Relaxed surfaces of PrPd6Si4 (P-6m2)

Miller indices refer to the conventional cell with roughly a = 7.2 Å, c = 3.9 Å. A slab's termination, or an adsorbate's site, needn't be the most stable one. Unless it was free, the lattice is the bulk crystal's, which may come from another functional.

A (20-21) slab (30 Pd, 5 Pr and 20 Si atoms), relaxed in r2SCAN with the first 16 atoms held:
55
Lattice="7.0749 0 0 3.5374 10.0209 0 0 0 26.7787" pbc="T T F"
Si 2.108 2.313 11.261
Si 4.967 2.313 11.261
Si 3.537 6.964 11.726
Si 7.075 8.772 12.628
Pd 7.075 6.203 12.711
Pd 3.537 3.389 13.11
Pd 2.12 0.82 13.193
Pd 4.955 0.82 13.193
Pr 7.075 3.137 13.436
Pd 4.949 8.022 13.599
Pd 9.2 8.022 13.599
Si 2.108 5.45 13.685
Si 4.967 5.45 13.685
Si 7.075 0.08 14.15
Si 3.537 1.889 15.052
Pd 7.075 9.34 15.135
Pd 7.075 0.103 8.037
Si 7.075 2.546 7.967
Pd 7.075 7.232 8.324
Pd 5.671 4.548 8.419
Pd 8.479 4.548 8.419
Pr 3.537 6.89 8.506
Si 5.756 9.266 8.75
Si 8.394 9.266 8.75
Pd 2.111 1.798 8.871
Pd 4.964 1.798 8.871
Si 3.537 3.818 9.22
Si 7.075 5.694 10.087
Pd 7.075 3.126 10.421
Pd 3.537 0.262 10.737
Pd 5.638 7.742 10.769
Pd 8.512 7.742 10.769
Pr 3.537 10.012 10.951
Pd 2.132 4.921 11.172
Pd 4.943 4.921 11.172
Pd 3.537 6.524 15.542
Pd 2.134 3.949 15.583
Pd 4.941 3.949 15.583
Pr 7.075 6.288 15.84
Pd 1.432 1.164 15.954
Pd 5.643 1.164 15.954
Si 4.97 8.588 16.168
Si 9.18 8.588 16.168
Si 7.075 3.208 16.575
Pd 3.537 2.485 17.613
Si 3.537 5.066 17.556
Pd 3.537 9.726 17.844
Pd 5 7.011 18.013
Pd 9.15 7.011 18.013
Pd 5.683 4.256 18.338
Pd 8.467 4.256 18.338
Si 1.314 1.769 18.389
Si 5.761 1.769 18.389
Pr 7.075 9.455 18.368
Si 7.075 6.231 18.913

A (10-11) slab (24 Pd, 4 Pr and 16 Si atoms), relaxed in r2SCAN with the first 16 atoms held:
44
Lattice="7.0749 0 0 3.5374 7.2979 0 0 0 28.7564" pbc="T T F"
Si 2.108 4.253 12.336
Si 4.967 4.253 12.336
Si 3.537 0.439 12.442
Pd 4.949 6.707 13.109
Pd 9.2 6.707 13.109
Pd 2.12 2.203 13.662
Pd 4.955 2.203 13.662
Si 7.075 1.187 14.319
Pd 3.537 4.654 14.437
Pr 7.075 4.308 14.661
Pd 3.537 0.142 14.995
Si 4.967 6.407 15.664
Si 9.183 6.407 15.664
Si 3.537 2.593 15.771
Pd 1.412 1.563 16.437
Pd 5.663 1.563 16.437
Pd 3.537 0.463 8.02
Pr 3.537 7.228 8.119
Pd 7.075 3.192 8.525
Si 2.182 2.206 8.948
Si 4.893 2.206 8.948
Si 7.075 5.582 9.039
Pd 4.974 4.578 9.842
Pd 9.175 4.578 9.842
Pd 2.078 0.054 10.345
Pd 4.996 0.054 10.345
Si 3.537 6.283 11.015
Pd 3.537 2.497 11.137
Pr 7.075 2.152 11.29
Pd 7.075 5.318 11.69
Pd 2.127 4.347 16.948
Pd 4.948 4.347 16.948
Si 7.075 3.285 17.624
Pd 3.537 6.81 17.746
Pr 7.075 6.487 17.983
Pd 3.537 2.272 18.313
Si 1.418 1.219 19.056
Si 5.657 1.219 19.056
Si 3.537 4.678 19.134
Pd 5.685 3.583 19.626
Pd 8.464 3.583 19.626
Pd 5.04 6.301 20.113
Pd 9.109 6.301 20.113
Si 7.075 5.233 20.764

A (10-10) slab (12 Pd, 2 Pr and 8 Si atoms), relaxed in r2SCAN with the first 10 atoms held:
22
Lattice="3.9648 0 0 0 7.0749 0 0 0 27.4047" pbc="T T F"
Pd 1.982 2.12 11.452
Pd 1.982 4.955 11.452
Si 0 3.537 12.271
Si 1.982 0 12.662
Pd 0 1.412 13.498
Pd 0 5.663 13.498
Pd 1.982 3.537 13.907
Si 1.982 1.429 15.138
Si 1.982 5.645 15.138
Pd 0 0 15.943
Pd 1.982 0 8.048
Si 1.982 2.301 8.957
Si 1.982 4.774 8.957
Pd 0 3.537 9.882
Pr 0 0 10.104
Pr 0 3.537 16.466
Pd 1.982 1.365 17.605
Pd 1.982 5.71 17.605
Si 0 0 18.364
Si 1.982 3.537 18.992
Pd 0 2.162 19.344
Pd 0 4.913 19.344

A (0001) slab (18 Pd, 3 Pr and 12 Si atoms), relaxed in r2SCAN with the first 11 atoms held:
33
Lattice="7.0749 0 0 -3.5374 6.127 0 0 0 25.4719" pbc="T T F"
Si 2.108 1.217 11.745
Si 4.967 1.217 11.745
Pd 0 2.448 11.745
Si 3.537 3.693 11.745
Pd -1.417 4.903 11.745
Pd 1.417 4.903 11.745
Pr 0 0 13.727
Pd 3.537 0.412 13.727
Pd 2.126 2.857 13.727
Pd 4.949 2.857 13.727
Si 0 4.085 13.727
Si 2.23 1.288 7.761
Si 4.845 1.288 7.761
Si 3.537 3.552 7.761
Pd 0 2.386 7.935
Pd -1.471 4.934 7.935
Pd 1.471 4.934 7.935
Pr 0 0 9.658
Si 0 4.085 9.74
Pd 3.537 0.422 9.796
Pd 2.134 2.852 9.796
Pd 4.94 2.852 9.796
Si 2.099 1.212 15.705
Si 4.976 1.212 15.705
Pd 0 2.422 15.686
Si 3.537 3.703 15.705
Pd -1.44 4.916 15.686
Pd 1.44 4.916 15.686
Pd 3.537 0.403 17.499
Pd 2.118 2.862 17.499
Pd 4.957 2.862 17.499
Pr 0 0 17.723
Si 0 4.085 17.709

A (30-31) slab (36 Pd, 6 Pr and 24 Si atoms), relaxed in r2SCAN with the first 26 atoms held:
66
Lattice="7.0749 0 0 3.5374 13.3796 0 0 0 27.1626" pbc="T T F"
Pd 7.075 6.408 11.411
Pd 4.949 8.358 11.955
Pd 9.2 8.358 11.955
Si 3.537 10.503 12.12
Pd 3.537 3.713 12.314
Si 2.108 5.844 12.506
Si 4.967 5.844 12.506
Pr 7.075 3.525 12.68
Si 7.075 12.444 12.68
Pd 2.12 1.202 12.86
Pd 4.955 1.202 12.86
Pd 7.075 9.933 13.227
Pd 4.949 11.882 13.771
Pd 9.2 11.882 13.771
Si 7.075 0.648 13.936
Pd 3.537 7.238 14.129
Si 4.967 9.369 14.321
Si 9.183 9.369 14.321
Si 3.537 2.589 14.495
Pr 7.075 7.049 14.495
Pd 2.12 4.726 14.676
Pd 4.955 4.726 14.676
Pd 3.537 0.078 15.042
Pd 1.412 2.027 15.586
Pd 5.663 2.027 15.586
Si 7.075 4.172 15.751
Pd 3.537 12.524 8.01
Pd 7.075 10.009 8.776
Si 5.836 12.139 8.843
Si 8.314 12.14 8.843
Pr 3.538 9.841 8.996
Si 7.074 5.437 9.16
Pd 5.659 7.484 9.28
Pd 8.489 7.484 9.279
Pd 7.074 3.067 9.746
Pd 2.114 4.872 10.229
Pd 4.96 4.872 10.229
Si 3.536 6.911 10.211
Pd 3.537 0.229 10.5
Si 2.202 2.368 10.62
Si 4.872 2.368 10.62
Pr 7.075 0.029 10.752
Si 7.075 8.884 10.785
Pd 5.651 11.07 11.064
Pd 8.499 11.07 11.064
Pd 3.538 10.762 15.932
Si 4.96 12.921 16.174
Si 9.19 12.921 16.173
Pr 7.075 10.551 16.324
Si 3.537 6.133 16.35
Pd 4.923 8.166 16.49
Pd 9.227 8.166 16.49
Pd 3.538 3.647 16.92
Pd 5.685 5.531 17.321
Pd 8.465 5.531 17.322
Pd 7.075 0.958 17.692
Si 7.075 7.609 17.656
Si 1.299 3.111 17.835
Si 5.776 3.111 17.835
Si 3.538 9.726 18.105
Pr 3.537 0.789 18.197
Pd 4.966 11.817 18.301
Pd 9.184 11.817 18.301
Pd 5.705 9.222 18.905
Pd 8.446 9.222 18.905
Si 7.075 11.145 19.332

A (11-22) slab (36 Pd, 6 Pr and 24 Si atoms), relaxed in r2SCAN:
66
Lattice="8.1101 0 0 0 12.254 0 0 0 26.2797" pbc="T T F"
Pd 1.019 1.238 8.05
Si 1.152 11.037 8.019
Pd 4.585 9.42 8.53
Si 7.227 2.717 8.895
Pr 2.839 6.122 8.914
Pd 7.379 9.872 8.916
Si 3.052 2.001 8.991
Pd 3.178 11.869 9.025
Si 6.096 4.779 9.413
Pd 6.013 7.189 9.506
Pd 1.949 9.365 9.577
Si 5.453 11.19 9.726
Pd 5.34 1.337 9.825
Pd 1.285 3.244 10.02
Pd 4.071 3.734 10.424
Si 0.029 8.091 10.384
Pr 8.103 0.126 10.539
Si 4.104 8.431 10.528
Pd 0.045 5.692 10.641
Si 2.786 11.053 11.295
Pd 2.883 1.247 11.406
Pd 6.925 3.263 11.365
Pd 6.244 9.356 11.502
Si 2.234 4.869 11.631
Pd 2.242 7.307 11.583
Pr 5.102 6.018 12.189
Pd 0.936 9.786 12.221
Pd 5.042 11.829 12.239
Si 5.064 2.062 12.255
Si 0.992 2.417 12.403
Pd 7.856 7.344 12.932
Pd 3.772 9.396 12.907
Si 7.86 4.903 13.069
Si 7.212 11.03 13.21
Pd 7.216 1.217 13.348
Pd 3.19 3.269 13.373
Si 5.97 8.544 13.876
Pd 1.92 5.702 14.04
Si 1.898 8.189 14.025
Pd 6.026 3.659 14.059
Pr 1.861 12.145 14.09
Si 4.728 10.996 14.649
Pd 4.72 1.18 14.697
Pd 0.718 3.229 14.778
Pd 4.079 7.374 14.873
Pd 0.037 9.39 14.914
Si 4.177 4.926 14.984
Pd 6.918 11.819 15.639
Pr 6.97 6.253 15.74
Si 2.858 2.304 15.752
Si 6.934 1.964 15.896
Pd 2.892 9.861 15.856
Pd 5.678 9.371 16.26
Pd 1.622 7.464 16.454
Si 1.509 5.063 16.554
Pd 5.013 3.238 16.702
Pd 0.949 1.062 16.774
Si 0.867 10.906 16.867
Pd 3.785 5.742 17.254
Si 3.91 8.128 17.288
Pd 7.693 3.745 17.363
Si 7.846 8.844 17.384
Pr 4.123 12.249 17.365
Pd 2.378 3.293 17.749
Pd 5.943 7.365 18.23
Si 5.811 4.91 18.26
